Relaxed structures from a DFT study of these cases:
- acetic acid adsorbed on methylated amorphous SiO2 (a model of SiOCH), with 2.8 Si-CH3 and 1.4 OH per nm²
- the reaction OH* + AcOH → OAc* + H2O (AcOH = acetic acid) on methylated amorphous SiO2 (a model of SiOCH), with 2.8 Si-CH3 and 1.4 OH per nm²
- the reaction AcOH → OAc* + H* (by O-H scission, opening one of the surface's Si-O bonds; AcOH = acetic acid) on methylated amorphous SiO2 (a model of SiOCH), with 2.8 Si-CH3 and 1.4 OH per nm²

They can include metastable forms and reference structures, such as a clean host or a free molecule. Learned potentials proposed many of the starting structures, and made any amorphous part.

A slab (C6H22O57Si29), relaxed in r2SCAN+rVV10 with the first 34 atoms held:
114
Lattice="12.0481 0 0 -0.1842 12.0409 0 0 0 30" pbc="T T F"
H 6.495 8.504 6
H 1.397 2.37 6.221
H 5.891 4.253 6.189
H 11.44 11.547 6.236
O 0.269 11.59 6.618
O 0.771 2.226 6.933
O 8.161 3.645 7.092
H 10.634 4.226 7.212
Si 6.606 3.958 7.436
Si 6.571 8.685 7.449
Si 0.771 0.764 7.654
O 7.192 10.182 7.744
H 2.94 4.14 7.884
Si 9.444 3.98 8.027
O 5.941 2.668 8.148
O 7.549 7.546 8.092
O 5.076 8.57 8.086
O 2.237 0.405 8.21
O 6.488 5.182 8.481
O 9.145 0.083 8.704
O 11.695 0.874 8.784
O 9.067 5.368 8.81
O 3.884 10.753 8.875
O 9.703 2.679 8.951
Si 7.654 6.183 8.968
Si 7.948 10.878 9.001
Si 3.326 0.06 9.347
Si 10.2 1.178 9.301
Si 4.285 9.267 9.312
O 8.806 9.659 9.647
O 2.968 8.441 9.835
O 6.863 11.426 10.101
O 5.329 9.28 10.562
O 2.308 11.819 10.685
Si 3.013 4.297 9.331
O 3.007 5.892 9.466
O 4.475 1.164 9.66
Si 5.364 2.515 9.668
O 4.383 3.746 9.99
O 1.802 3.594 10.153
O 7.307 6.458 10.517
Si 2.85 7.023 10.578
O 6.539 2.631 10.803
O 10.323 1.09 10.905
Si 9.199 9.48 11.215
O 1.409 6.79 11.291
O 10.675 10.022 11.497
O 11.731 3.261 11.551
O 4.139 7.028 11.576
Si 1.306 3.307 11.671
O 9.017 7.966 11.718
Si 7.088 11.466 11.714
Si 10.471 2.336 11.926
O 9.042 3.155 11.879
Si 4.97 8.397 11.919
Si 7.576 2.412 12.03
Si 7.675 7.088 11.951
Si 2.003 0.284 12.138
O 7.932 0.847 12.059
O 8.172 10.351 12.098
O 1.967 1.921 12.217
O 0.308 11.819 12.294
O 6.411 7.961 12.516
O 1.692 4.57 12.645
O 5.86 11.271 12.745
Si 1.161 6.116 12.752
Si 11.446 10.603 12.791
O 3.988 9.23 12.887
O 8.006 5.961 13.035
O 2.757 11.585 13.223
O 0.272 9.35 13.304
O 10.761 1.817 13.423
O 11.698 6.117 13.355
O 7.06 2.761 13.529
H 9.199 3.886 13.729
O 1.93 7.162 13.745
O 10.409 11.237 13.898
Si 3.35 10.271 13.962
Si 1.138 8.47 14.357
Si 5.948 11.252 14.41
Si 10.278 0.689 14.466
O 9.164 4.267 14.617
Si 8.503 5.764 14.574
H 7.026 9.12 14.733
H 8.262 10.368 14.705
O 8.742 0.993 14.807
O 6.196 0.737 14.928
Si 7.353 1.866 14.897
Si 11.307 6.467 14.934
O 2.271 9.481 14.891
O 9.716 6.791 14.966
O 4.523 10.712 14.957
C 7.259 10.137 15.053
O 1.047 0.419 15.189
H 6.224 5.481 15.426
O 0.066 7.835 15.392
C 7.104 6.049 15.73
H 6.84 7.109 15.716
H 11.395 4.153 15.752
O 11.037 0.922 15.923
H 0.882 5.009 16.02
C 11.841 5.102 16.05
C 0.325 0.781 16.084
H 7.246 10.164 16.145
C 7.244 2.768 16.489
H 6.348 3.387 16.537
H 8.116 3.383 16.687
H 7.356 5.785 16.757
H 11.554 5.316 17.082
H 7.161 2.01 17.271
C 0.767 1.137 17.465
H 1.831 0.948 17.573
H 0.552 2.192 17.645
H 0.197 0.564 18.196

A slab (C4H20O56Si29), relaxed in r2SCAN+rVV10 with the first 34 atoms held:
109
Lattice="12.0481 0 0 -0.1842 12.0409 0 0 0 30" pbc="T T F"
H 6.495 8.504 6
H 1.397 2.37 6.221
H 5.891 4.253 6.189
H 11.44 11.547 6.236
O 0.269 11.59 6.618
O 0.771 2.226 6.933
O 8.161 3.645 7.092
H 10.634 4.226 7.212
Si 6.606 3.958 7.436
Si 6.571 8.685 7.449
Si 0.771 0.764 7.654
O 7.192 10.182 7.744
H 2.94 4.14 7.884
Si 9.444 3.98 8.027
O 5.941 2.668 8.148
O 7.549 7.546 8.092
O 5.076 8.57 8.086
O 2.237 0.405 8.21
O 6.488 5.182 8.481
O 9.145 0.083 8.704
O 11.695 0.874 8.784
O 9.067 5.368 8.81
O 3.884 10.753 8.875
O 9.703 2.679 8.951
Si 7.654 6.183 8.968
Si 7.948 10.878 9
Si 3.326 0.06 9.346
Si 10.2 1.178 9.301
Si 4.285 9.267 9.312
O 8.806 9.659 9.647
O 2.968 8.441 9.835
O 6.863 11.426 10.101
O 5.329 9.28 10.562
O 2.308 11.819 10.685
Si 3.013 4.297 9.331
O 3.007 5.892 9.469
O 4.473 1.164 9.663
Si 5.366 2.515 9.669
O 4.381 3.745 9.99
O 1.8 3.596 10.151
O 7.308 6.465 10.516
Si 2.849 7.023 10.58
O 6.537 2.63 10.807
O 10.323 1.085 10.904
Si 9.202 9.484 11.213
O 1.407 6.794 11.291
O 11.728 3.253 11.549
O 10.68 10.033 11.479
O 4.137 7.031 11.58
Si 1.299 3.313 11.668
O 9.02 7.971 11.72
Si 7.091 11.467 11.715
Si 10.466 2.326 11.933
O 9.041 3.152 11.876
Si 4.969 8.4 11.917
Si 7.575 2.415 12.037
Si 7.676 7.092 11.953
Si 2.009 0.294 12.132
O 7.927 0.849 12.063
O 8.18 10.357 12.097
O 1.971 1.928 12.215
O 0.319 11.832 12.338
O 6.41 7.967 12.516
O 1.686 4.574 12.642
O 5.862 11.26 12.743
Si 1.157 6.121 12.753
Si 11.438 10.602 12.784
O 3.972 9.245 12.866
O 8.005 5.965 13.035
O 0.278 9.351 13.283
O 2.738 11.616 13.263
O 10.761 1.802 13.42
O 11.697 6.128 13.356
O 7.063 2.765 13.535
H 9.205 3.885 13.742
O 1.933 7.167 13.743
O 10.422 11.234 13.9
Si 3.355 10.276 13.956
Si 1.135 8.473 14.347
Si 5.962 11.247 14.409
Si 10.303 0.692 14.507
O 9.166 4.275 14.625
Si 8.501 5.769 14.578
H 7.06 9.118 14.715
H 8.276 10.387 14.725
O 8.761 1.016 14.825
O 6.212 0.732 14.92
Si 7.364 1.87 14.906
Si 11.302 6.476 14.939
O 2.26 9.501 14.88
O 4.53 10.708 14.949
O 9.712 6.801 14.963
C 7.272 10.134 15.053
H 6.228 5.458 15.424
O 0.059 7.853 15.382
H 11.453 4.156 15.743
C 7.094 6.049 15.724
H 6.807 7.103 15.691
O 11.112 0.885 15.895
H 11.933 0.409 16.024
H 0.894 5.069 16.058
C 11.851 5.121 16.054
H 7.242 10.146 16.145
C 7.222 2.769 16.496
H 6.302 3.352 16.546
H 8.071 3.416 16.696
H 7.343 5.806 16.757
H 11.531 5.312 17.081
H 7.171 2.008 17.278

A slab (C6H24O58Si29), relaxed in r2SCAN+rVV10 with the first 34 atoms held:
117
Lattice="12.0481 0 0 -0.1842 12.0409 0 0 0 30" pbc="T T F"
H 6.495 8.504 6
H 1.397 2.37 6.221
H 5.891 4.253 6.189
H 11.44 11.547 6.236
O 0.269 11.59 6.618
O 0.771 2.226 6.933
O 8.161 3.645 7.092
H 10.634 4.226 7.212
Si 6.606 3.958 7.436
Si 6.571 8.685 7.449
Si 0.771 0.764 7.654
O 7.192 10.182 7.744
H 2.94 4.14 7.884
Si 9.444 3.98 8.027
O 5.941 2.668 8.148
O 7.549 7.546 8.092
O 5.076 8.57 8.086
O 2.237 0.405 8.21
O 6.488 5.182 8.481
O 9.145 0.083 8.704
O 11.695 0.874 8.784
O 9.067 5.368 8.81
O 3.884 10.753 8.875
O 9.703 2.679 8.951
Si 7.654 6.183 8.968
Si 7.948 10.878 9
Si 3.326 0.06 9.346
Si 10.2 1.178 9.301
Si 4.285 9.267 9.312
O 8.806 9.659 9.647
O 2.968 8.441 9.835
O 6.863 11.426 10.101
O 5.329 9.28 10.562
O 2.308 11.819 10.685
Si 3.02 4.332 9.302
O 3.128 5.93 9.36
O 4.462 1.16 9.648
Si 5.331 2.518 9.645
O 4.347 3.735 9.994
O 1.763 3.675 10.083
O 7.324 6.456 10.525
Si 2.957 6.987 10.542
O 6.498 2.624 10.751
O 10.312 1.154 10.923
Si 9.184 9.509 11.237
O 1.625 6.529 11.322
O 11.7 3.333 11.442
O 4.243 7.023 11.536
Si 1.27 3.297 11.571
O 8.945 3.262 11.666
O 9.033 7.985 11.705
O 10.639 10.051 11.671
Si 7.074 11.527 11.713
Si 10.379 2.501 11.846
Si 5.014 8.408 11.924
Si 7.532 2.499 11.975
Si 7.708 7.088 11.956
Si 1.947 0.283 12.104
O 7.882 0.922 12.101
O 1.923 1.91 12.113
O 8.124 10.374 12.087
O 0.236 11.91 12.362
O 6.452 7.972 12.535
O 1.787 4.428 12.636
O 5.811 11.317 12.699
Si 1.317 6.492 12.919
O 4.002 9.211 12.898
Si 11.145 10.933 12.932
O 8.092 5.983 13.049
O 1.002 8.122 13.015
O 2.691 11.604 13.213
O 10.55 2.258 13.442
O 6.963 2.959 13.416
H 2.202 4.168 13.517
O 9.963 11.776 13.642
O 0.031 5.886 13.722
Si 3.326 10.281 13.922
O 2.649 6.494 13.969
H 9.647 3.89 14.242
O 11.737 10.065 14.154
Si 0.781 8.907 14.396
Si 5.887 11.392 14.362
Si 10.064 1.109 14.492
Si 8.611 5.873 14.591
H 7.149 9.365 14.683
O 6.07 0.904 14.782
Si 7.108 2.151 14.848
O 9.901 6.846 14.844
O 2.188 9.577 14.837
H 8.246 10.73 14.792
O 9.076 4.338 14.879
O 2.883 4.462 14.902
C 3.039 5.675 14.935
O 4.489 10.773 14.912
O 8.586 1.464 14.992
Si 11.46 6.477 15.131
C 7.252 10.384 15.06
H 6.354 5.797 15.512
O 0.224 7.862 15.503
H 7.042 7.422 15.609
C 7.26 6.36 15.734
H 4.355 7.152 15.727
H 11.802 0.548 15.79
O 11.011 1.09 15.802
C 3.653 6.399 16.085
H 7.164 10.363 16.149
H 5.662 3.597 16.172
C 6.619 3.099 16.338
H 11.29 4.31 16.281
C 11.708 5.29 16.51
H 2.854 6.941 16.598
H 7.361 3.822 16.658
H 0.724 5.161 16.72
H 4.132 5.708 16.772
H 7.523 6.195 16.78
H 6.47 2.373 17.141
H 11.229 5.658 17.421

A slab (C4H20O56Si29), relaxed in r2SCAN+rVV10 with the first 34 atoms held:
109
Lattice="12.0481 0 0 -0.1842 12.0409 0 0 0 30" pbc="T T F"
H 6.495 8.504 6
H 1.397 2.37 6.221
H 5.891 4.253 6.189
H 11.44 11.547 6.236
O 0.269 11.59 6.618
O 0.771 2.226 6.933
O 8.161 3.645 7.092
H 10.634 4.226 7.212
Si 6.606 3.958 7.436
Si 6.571 8.685 7.449
Si 0.771 0.764 7.654
O 7.192 10.182 7.744
H 2.94 4.14 7.884
Si 9.444 3.98 8.027
O 5.941 2.668 8.148
O 7.549 7.546 8.092
O 5.076 8.57 8.086
O 2.237 0.405 8.21
O 6.488 5.182 8.481
O 9.145 0.083 8.704
O 11.695 0.874 8.784
O 9.067 5.368 8.81
O 3.884 10.753 8.875
O 9.703 2.679 8.951
Si 7.654 6.183 8.968
Si 7.948 10.878 9
Si 3.326 0.06 9.346
Si 10.2 1.178 9.301
Si 4.285 9.267 9.312
O 8.806 9.659 9.647
O 2.968 8.441 9.835
O 6.863 11.426 10.101
O 5.329 9.28 10.562
O 2.308 11.819 10.685
Si 3.015 4.298 9.33
O 3.012 5.893 9.468
O 4.473 1.164 9.661
Si 5.366 2.514 9.669
O 4.383 3.745 9.99
O 1.801 3.599 10.151
O 7.307 6.462 10.517
Si 2.85 7.024 10.58
O 6.535 2.624 10.809
O 10.322 1.087 10.904
Si 9.204 9.481 11.212
O 1.407 6.794 11.288
O 11.726 3.261 11.54
O 10.683 10.026 11.476
O 4.135 7.032 11.583
Si 1.298 3.315 11.666
O 9.019 7.968 11.72
Si 7.093 11.465 11.714
Si 10.465 2.335 11.925
O 9.037 3.156 11.867
Si 4.968 8.402 11.919
Si 7.576 2.411 12.036
Si 7.674 7.091 11.952
Si 2.006 0.293 12.134
O 7.931 0.846 12.07
O 8.179 10.353 12.096
O 1.965 1.928 12.213
O 0.315 11.831 12.334
O 6.408 7.964 12.517
O 1.682 4.575 12.644
O 5.862 11.259 12.739
Si 1.155 6.124 12.751
Si 11.434 10.604 12.783
O 3.973 9.247 12.868
O 8.004 5.962 13.035
O 0.268 9.352 13.292
O 2.738 11.615 13.259
O 10.755 1.821 13.416
O 11.693 6.13 13.35
O 7.071 2.763 13.537
O 1.926 7.171 13.742
H 9.203 3.882 13.754
O 10.392 11.24 13.872
Si 3.353 10.279 13.959
Si 1.132 8.479 14.352
Si 5.965 11.238 14.405
Si 10.32 0.691 14.491
O 9.162 4.276 14.635
Si 8.496 5.772 14.577
H 7.1 9.119 14.66
H 8.284 10.414 14.755
O 6.232 0.721 14.919
O 8.786 1.04 14.857
Si 7.371 1.869 14.907
Si 11.299 6.482 14.93
O 2.264 9.497 14.881
O 4.533 10.709 14.948
O 9.708 6.803 14.96
C 7.277 10.126 15.042
H 6.226 5.461 15.434
O 0.06 7.847 15.386
H 11.455 4.158 15.678
C 7.091 6.057 15.724
H 6.803 7.109 15.68
O 11.262 0.755 15.806
C 11.836 5.112 16.038
H 0.879 5.07 16.07
H 7.214 10.097 16.133
H 11.189 1.524 16.373
C 7.2 2.773 16.493
H 6.268 3.338 16.532
H 8.03 3.442 16.699
H 7.344 5.828 16.76
H 11.481 5.273 17.058
H 7.153 2.015 17.279

A slab (C6H24O58Si29), relaxed in r2SCAN+rVV10 with the first 34 atoms held:
117
Lattice="12.0481 0 0 -0.1842 12.0409 0 0 0 30" pbc="T T F"
H 6.495 8.504 6
H 1.397 2.37 6.221
H 5.891 4.253 6.189
H 11.44 11.547 6.236
O 0.269 11.59 6.618
O 0.771 2.226 6.933
O 8.161 3.645 7.092
H 10.634 4.226 7.212
Si 6.606 3.958 7.436
Si 6.571 8.685 7.449
Si 0.771 0.764 7.654
O 7.192 10.182 7.744
H 2.94 4.14 7.884
Si 9.444 3.98 8.027
O 5.941 2.668 8.148
O 7.549 7.546 8.092
O 5.076 8.57 8.086
O 2.237 0.405 8.21
O 6.488 5.182 8.481
O 9.145 0.083 8.704
O 11.695 0.874 8.784
O 9.067 5.368 8.81
O 3.884 10.753 8.875
O 9.703 2.679 8.951
Si 7.654 6.183 8.968
Si 7.948 10.878 9
Si 3.326 0.06 9.346
Si 10.2 1.178 9.301
Si 4.285 9.267 9.312
O 8.806 9.659 9.647
O 2.968 8.441 9.835
O 6.863 11.426 10.101
O 5.329 9.28 10.562
O 2.308 11.819 10.685
Si 3.011 4.298 9.331
O 3.019 5.893 9.467
O 4.473 1.162 9.663
Si 5.361 2.516 9.662
O 4.376 3.741 9.991
O 1.796 3.6 10.151
O 7.311 6.468 10.514
Si 2.857 7.024 10.579
O 6.547 2.641 10.775
O 10.321 1.08 10.905
Si 9.212 9.486 11.212
O 1.412 6.789 11.281
O 10.693 10.028 11.48
O 11.736 3.243 11.562
O 4.14 7.035 11.585
Si 1.307 3.31 11.671
O 9.029 7.973 11.717
Si 7.107 11.473 11.714
O 9.048 3.162 11.844
Si 10.464 2.326 11.929
Si 4.985 8.398 11.923
Si 7.577 2.442 12.007
Si 7.69 7.089 11.951
Si 2.002 0.289 12.134
O 7.906 0.869 12.073
O 8.198 10.371 12.092
O 1.98 1.925 12.215
O 0.309 11.84 12.352
O 6.423 7.957 12.518
O 1.698 4.574 12.642
Si 1.163 6.121 12.744
O 5.879 11.246 12.747
Si 11.413 10.619 12.799
O 3.997 9.244 12.884
O 8.044 5.94 13.005
O 11.702 6.114 13.342
O 0.25 9.377 13.334
O 2.737 11.601 13.255
O 10.715 1.816 13.429
O 7.045 2.843 13.484
H 9.252 3.851 13.745
O 1.923 7.18 13.731
O 10.35 11.251 13.866
Si 3.348 10.268 13.957
Si 1.123 8.476 14.36
Si 5.913 11.344 14.388
Si 10.224 0.688 14.489
O 9.162 4.23 14.628
Si 8.499 5.73 14.556
O 6.106 0.847 14.822
O 8.691 1.085 14.823
Si 7.299 1.951 14.858
Si 11.315 6.445 14.926
O 2.272 9.483 14.891
O 9.723 6.743 14.96
O 7.141 10.495 14.995
O 4.519 10.738 14.957
H 6.218 5.428 15.339
O 0.061 7.82 15.391
H 6.784 7.084 15.578
H 11.479 4.12 15.669
C 7.07 6.033 15.653
O 11.108 0.74 15.848
H 8.801 8.706 15.767
H 0.916 5.023 16.028
C 11.873 5.074 16.02
H 10.987 1.5 16.42
C 7.1 2.842 16.449
C 7.251 10.056 16.368
H 9.386 10.246 16.407
H 6.182 3.428 16.455
H 5.434 9.396 16.482
C 8.632 9.468 16.523
O 6.319 9.026 16.601
H 7.935 3.492 16.689
H 7.278 5.833 16.704
H 11.541 5.237 17.047
H 7.005 2.086 17.231
H 6.005 11.617 17.224
H 7.74 12.003 17.154
C 7.014 11.21 17.331
H 8.732 9.019 17.512
H 7.13 10.844 18.351
